Relaxed structures: I41/amd Sn(110) on Fm-3m NiSi2(110)

6 cells of Sn(110) on 4 of NiSi2(110), with [001] along [1-1-2]; the film is strained by +4.5% and −0.9% in the plane and −1.0% along its normal. The learned potential PET-MAD placed the film on the substrate, for up to three pairs of terminations. DFT then relaxed up to 6 Å on each side of the interface, with the rest of the substrate held and the rest of the film rigid, and the same atoms of each slab alone.

The interface (Ni28Si56Sn36), relaxed in r2SCAN+rVV10:
120
Lattice="3.8004 5.3745 0 -11.4011 5.3745 0 0 0 38.4" pbc="T T F"
Si -1.896 1.429 7.314
Si -5.696 3.952 7.312
Si -1.895 3.952 7.312
Si 1.905 3.952 7.312
Si -9.497 6.804 7.314
Si -5.696 6.804 7.314
Si -1.896 6.804 7.314
Si -5.696 9.327 7.312
Ni 0.003 0.004 7.424
Ni -7.597 5.379 7.424
Ni -3.797 5.379 7.424
Ni 0.003 5.379 7.424
Si 0.002 1.353 9.211
Si -7.599 4.027 9.21
Si -3.799 4.027 9.21
Si 0.002 4.027 9.21
Si -7.598 6.728 9.211
Si -3.798 6.728 9.211
Si 0.003 6.728 9.211
Si -7.599 9.401 9.21
Ni -5.699 2.69 9.363
Ni -1.899 2.69 9.363
Ni 1.902 2.69 9.363
Ni -5.699 8.064 9.363
Ni 0 0.001 11.154
Si -1.899 1.33 11.161
Si -5.701 4.046 11.162
Si -1.9 4.046 11.162
Si 1.9 4.046 11.162
Ni -7.601 5.376 11.154
Ni -3.801 5.376 11.154
Ni 0 5.376 11.154
Si -9.5 6.704 11.161
Si -5.7 6.704 11.161
Si -1.899 6.704 11.161
Si -5.701 9.421 11.162
Si 0 1.344 13.04
Ni -5.701 2.687 13.04
Ni -1.9 2.687 13.04
Ni 1.9 2.687 13.04
Si -7.601 4.031 13.04
Si -3.8 4.031 13.04
Si 0 4.031 13.04
Si -7.601 6.718 13.04
Si -3.8 6.718 13.04
Si 0 6.718 13.04
Ni -5.701 8.062 13.04
Si -7.601 9.405 13.04
Si -1.889 1.338 14.946
Si -5.707 4.04 14.939
Si -1.899 4.037 14.938
Ni -11.39 5.37 14.927
Ni -7.605 5.383 14.924
Ni -3.802 5.372 14.922
Ni 0.007 5.376 14.92
Si -1.896 6.713 14.934
Si 1.908 4.029 14.952
Si -9.501 6.731 14.963
Si -5.701 6.725 14.955
Si -5.692 9.396 14.959
Ni -1.88 2.691 16.781
Ni 1.906 2.705 16.832
Si -3.787 4.012 16.847
Si -0.001 6.744 16.835
Ni -5.69 8.053 16.829
Ni -1.908 8.063 16.767
Si 0.012 1.351 16.861
Si -7.597 4.033 16.864
Si 0.009 4.055 16.864
Si -7.599 6.72 16.869
Si -3.8 6.695 16.863
Si -7.585 9.409 16.877
Ni 0.015 0.029 18.67
Si 1.899 4.12 18.714
Ni -3.778 5.306 18.67
Ni -7.577 5.363 18.67
Ni -0.002 5.449 18.659
Si -5.668 6.654 18.731
Si -1.989 6.772 18.734
Si -1.899 1.411 18.803
Si -5.679 3.965 18.802
Si -1.796 3.993 18.762
Si -9.455 6.702 18.782
Si -5.713 9.415 18.787
Sn -0.458 6.708 20.949
Sn -3.302 4.056 21.01
Sn -0.205 0.738 21.13
Sn 1.702 2.999 21.093
Sn -7.39 4.821 21.15
Sn -5.303 7.786 21.137
Sn -2.992 6.524 22.662
Sn -7.662 7.311 22.916
Sn 1.033 5.301 23.001
Sn -1.099 2.971 23.061
Sn -9.932 4.782 23.21
Sn -5.489 3.953 23.297
Sn 1.068 1.894 24.996
Sn -3.453 2.598 25.033
Sn -1.451 5.456 25.04
Sn -5.709 6.405 25.049
Sn 2.886 4.36 25.088
Sn -4.092 8.895 25.052
Sn -2.008 0.955 27.124
Sn -0.108 3.642 27.124
Sn -4.542 4.538 27.124
Sn -8.975 5.433 27.124
Sn -2.641 7.225 27.124
Sn -7.075 8.121 27.124
Sn 0.2 0.497 29.179
Sn 2.1 3.184 29.179
Sn -2.333 4.08 29.179
Sn -6.767 4.976 29.179
Sn -0.433 6.767 29.179
Sn -4.867 7.663 29.179
Sn -1.033 2.31 31.169
Sn -5.466 3.205 31.169
Sn 0.868 4.997 31.169
Sn -3.566 5.893 31.169
Sn -8 6.788 31.169
Sn -6.1 9.476 31.169

The strained slab of I41/amd Sn(110) alone (Sn36), relaxed in r2SCAN+rVV10:
36
Lattice="3.8004 5.3745 0 -11.4011 5.3745 0 0 0 24" pbc="T T F"
Sn -0.357 0.402 6.923
Sn 1.542 3.089 6.922
Sn -2.894 3.979 6.927
Sn -7.33 4.876 6.926
Sn -0.992 6.67 6.925
Sn -5.427 7.568 6.923
Sn -0.959 2.717 8.797
Sn -5.4 3.608 8.798
Sn 0.94 5.404 8.795
Sn -3.5 6.296 8.794
Sn -7.932 7.191 8.795
Sn -6.034 9.878 8.798
Sn 1.022 1.765 10.943
Sn -3.419 2.655 10.943
Sn 2.917 4.45 10.944
Sn -1.519 5.342 10.942
Sn -5.947 6.243 10.941
Sn -4.05 8.929 10.943
Sn -1.753 1.147 13.005
Sn 0.147 3.834 13.005
Sn -4.287 4.73 13.005
Sn -8.72 5.626 13.005
Sn -2.386 7.417 13.005
Sn -6.82 8.313 13.005
Sn 0.455 0.689 15.059
Sn 2.356 3.377 15.059
Sn -2.078 4.272 15.059
Sn -6.512 5.168 15.059
Sn -0.178 6.96 15.059
Sn -4.612 7.855 15.059
Sn -0.777 2.502 17.05
Sn -5.211 3.398 17.05
Sn 1.123 5.189 17.05
Sn -3.311 6.085 17.05
Sn -7.745 6.981 17.05
Sn -5.845 9.668 17.05
